Relaxed crystal structures

HfZr2N4 (Pnma), relaxed in r2SCAN:
{"group": "Pnma", "cell": {"a": 9.889, "b": 3.26, "c": 10.742}, "sites": [["Zr", "4c", 0.0702, 0.25, 0.1267], ["Zr", "4c", 0.1077, 0.25, 0.5927], ["Hf", "4c", 0.2258, 0.25, 0.8558], ["N", "4c", 0.0123, 0.25, 0.7766], ["N", "4c", 0.2591, 0.25, 0.2185], ["N", "4c", 0.3559, 0.25, 0.4834], ["N", "4c", 0.3966, 0.25, 0.97]]}
